Relaxed structures from a DFT study of Cl at the Σ7 (321)[-111] symmetric tilt grain boundary in fcc Cu

They can include metastable forms and reference structures, such as a clean host or a free molecule. Learned potentials proposed many of the starting structures, and made any amorphous part.

A slab (ClCu200), relaxed in r2SCAN with the first 32 atoms held:
201
Lattice="8.2576 -3.8621 0 8.2576 7.7243 0 0 0 36.37" pbc="T T F"
Cu 4.974 -0.899 16.291
Cu 11.168 -0.899 16.291
Cu 9.103 2.963 16.291
Cu 15.297 2.963 16.291
Cu 6.921 -2.365 17.173
Cu 4.856 1.497 17.173
Cu 11.05 1.497 17.173
Cu 8.985 5.359 17.173
Cu 0.884 0.216 17.443
Cu 7.078 0.216 17.443
Cu 5.014 4.078 17.443
Cu 11.207 4.078 17.443
Cu 2.869 -1.207 17.562
Cu 9.063 -1.207 17.562
Cu 6.998 2.655 17.562
Cu 13.192 2.655 17.562
Cu 5.237 -0.889 18.631
Cu 11.431 -0.889 18.631
Cu 9.366 2.973 18.631
Cu 15.559 2.973 18.631
Cu 3.312 0.571 19.028
Cu 9.506 0.571 19.028
Cu 7.441 4.433 19.028
Cu 13.635 4.433 19.028
Cu 9.502 -2.153 19.629
Cu 7.438 1.709 19.629
Cu 13.631 1.709 19.629
Cu 11.566 5.571 19.629
Cu 7.442 -0.772 19.793
Cu 5.377 3.09 19.793
Cu 11.571 3.09 19.793
Cu 9.506 6.952 19.793
Cl 11.886 -0.431 5.282
Cu 13.216 0.971 6.427
Cu 9.097 -2.867 6.502
Cu 7.04 1.023 6.516
Cu 11.177 4.872 6.507
Cu 2.882 -0.391 6.894
Cu 9.044 -0.377 6.903
Cu 7.03 3.484 6.924
Cu 13.204 3.471 6.904
Cu 2.923 2.13 7.2
Cu 4.949 -1.757 7.312
Cu 9.07 2.124 7.325
Cu 6.983 5.956 7.31
Cu 7.002 -3.148 7.755
Cu 4.946 0.708 7.778
Cu 11.106 0.748 7.8
Cu 9.074 4.591 7.759
Cu 6.988 -0.702 8.223
Cu 11.122 3.181 8.236
Cu 9.046 7.024 8.217
Cu 4.955 3.175 8.29
Cu 9.082 -2.031 8.741
Cu 13.198 1.814 8.736
Cu 7 1.82 8.775
Cu 11.129 5.694 8.764
Cu 2.887 0.481 9.19
Cu 9.079 0.451 9.229
Cu 7.022 4.321 9.233
Cu 13.212 4.316 9.228
Cu 4.958 -0.928 9.702
Cu 11.153 -0.928 9.672
Cu 9.088 2.943 9.707
Cu 15.284 2.942 9.699
Cu 7.029 -2.307 10.167
Cu 4.952 1.55 10.186
Cu 11.155 1.556 10.173
Cu 9.086 5.421 10.174
Cu 0.836 0.168 10.636
Cu 7.026 0.159 10.647
Cu 11.155 4.03 10.649
Cu 4.958 4.031 10.658
Cu 2.898 -1.199 11.118
Cu 9.093 -1.215 11.128
Cu 7.027 2.649 11.137
Cu 13.224 2.652 11.124
Cu 2.898 1.276 11.594
Cu 9.092 1.274 11.598
Cu 7.028 5.14 11.598
Cu 13.225 5.138 11.6
Cu 4.962 -0.098 12.082
Cu 11.152 -0.101 12.076
Cu 9.092 3.769 12.086
Cu 15.287 3.768 12.081
Cu 7.035 -1.482 12.575
Cu 4.968 2.382 12.577
Cu 11.163 2.381 12.569
Cu 9.1 6.246 12.571
Cu 9.094 -2.879 13.033
Cu 7.026 0.981 13.038
Cu 13.221 0.985 13.037
Cu 11.16 4.852 13.03
Cu 2.899 -0.374 13.523
Cu 9.09 -0.374 13.523
Cu 7.028 3.489 13.525
Cu 13.22 3.487 13.522
Cu 4.973 -1.744 13.964
Cu 2.907 2.118 13.963
Cu 9.1 2.118 13.961
Cu 7.037 5.981 13.962
Cu 7.028 -3.119 14.483
Cu 4.962 0.743 14.483
Cu 11.155 0.743 14.479
Cu 9.093 4.608 14.483
Cu 7.054 -0.685 15.025
Cu 4.989 3.178 15.021
Cu 11.18 3.179 15.017
Cu 9.118 7.041 15.019
Cu 9.083 -2.077 15.37
Cu 7.018 1.785 15.372
Cu 13.21 1.785 15.373
Cu 11.147 5.647 15.371
Cu 2.907 0.518 15.898
Cu 9.102 0.519 15.898
Cu 7.037 4.381 15.898
Cu 13.229 4.38 15.895
Cu 7.444 -3.176 20.478
Cu 5.38 0.687 20.478
Cu 11.573 0.686 20.479
Cu 9.509 4.549 20.479
Cu 5.397 -1.774 20.98
Cu 3.333 2.088 20.981
Cu 9.526 2.088 20.981
Cu 7.462 5.95 20.981
Cu 3.298 -0.412 21.389
Cu 9.491 -0.413 21.389
Cu 7.426 3.45 21.388
Cu 13.62 3.45 21.389
Cu 1.249 0.926 21.917
Cu 7.443 0.925 21.916
Cu 5.378 4.788 21.916
Cu 11.571 4.788 21.917
Cu 7.452 -1.522 22.347
Cu 5.387 2.34 22.348
Cu 11.58 2.34 22.347
Cu 9.516 6.203 22.348
Cu 5.369 -0.141 22.867
Cu 11.562 -0.141 22.868
Cu 9.497 3.721 22.867
Cu 15.691 3.722 22.867
Cu 3.313 1.233 23.336
Cu 9.506 1.232 23.336
Cu 7.442 5.094 23.335
Cu 13.635 5.095 23.335
Cu 9.5 -1.25 23.794
Cu 3.307 -1.25 23.793
Cu 7.436 2.612 23.793
Cu 13.629 2.612 23.793
Cu 1.245 0.123 24.29
Cu 7.438 0.122 24.289
Cu 5.373 3.985 24.289
Cu 11.567 3.985 24.29
Cu 7.438 -2.351 24.762
Cu 5.373 1.511 24.763
Cu 11.566 1.511 24.763
Cu 9.502 5.374 24.763
Cu 5.37 -0.978 25.247
Cu 3.306 2.885 25.248
Cu 9.499 2.885 25.247
Cu 7.435 6.747 25.246
Cu 3.305 0.395 25.724
Cu 9.498 0.395 25.724
Cu 7.434 4.257 25.724
Cu 13.627 4.257 25.724
Cu 9.493 -2.077 26.192
Cu 7.428 1.785 26.192
Cu 13.621 1.785 26.192
Cu 11.557 5.648 26.192
Cu 7.433 -0.692 26.677
Cu 5.369 3.17 26.677
Cu 11.561 3.17 26.677
Cu 9.497 7.032 26.677
Cu 7.427 -3.172 27.141
Cu 5.363 0.69 27.142
Cu 11.556 0.69 27.142
Cu 9.491 4.552 27.141
Cu 5.343 -1.805 27.608
Cu 3.279 2.058 27.608
Cu 9.472 2.057 27.608
Cu 7.407 5.919 27.607
Cu 3.272 -0.462 28.145
Cu 9.466 -0.462 28.145
Cu 7.401 3.4 28.144
Cu 13.594 3.4 28.144
Cu 1.221 0.951 28.614
Cu 7.414 0.951 28.614
Cu 5.349 4.813 28.614
Cu 11.543 4.813 28.613
Cu 7.426 -1.518 29.061
Cu 5.362 2.345 29.062
Cu 11.555 2.344 29.062
Cu 9.49 6.206 29.061
Cu 5.359 -0.147 29.467
Cu 11.552 -0.147 29.467
Cu 9.487 3.715 29.466
Cu 15.681 3.715 29.466
Cu 3.329 1.247 29.863
Cu 9.522 1.246 29.863
Cu 7.458 5.108 29.863
Cu 13.651 5.108 29.862
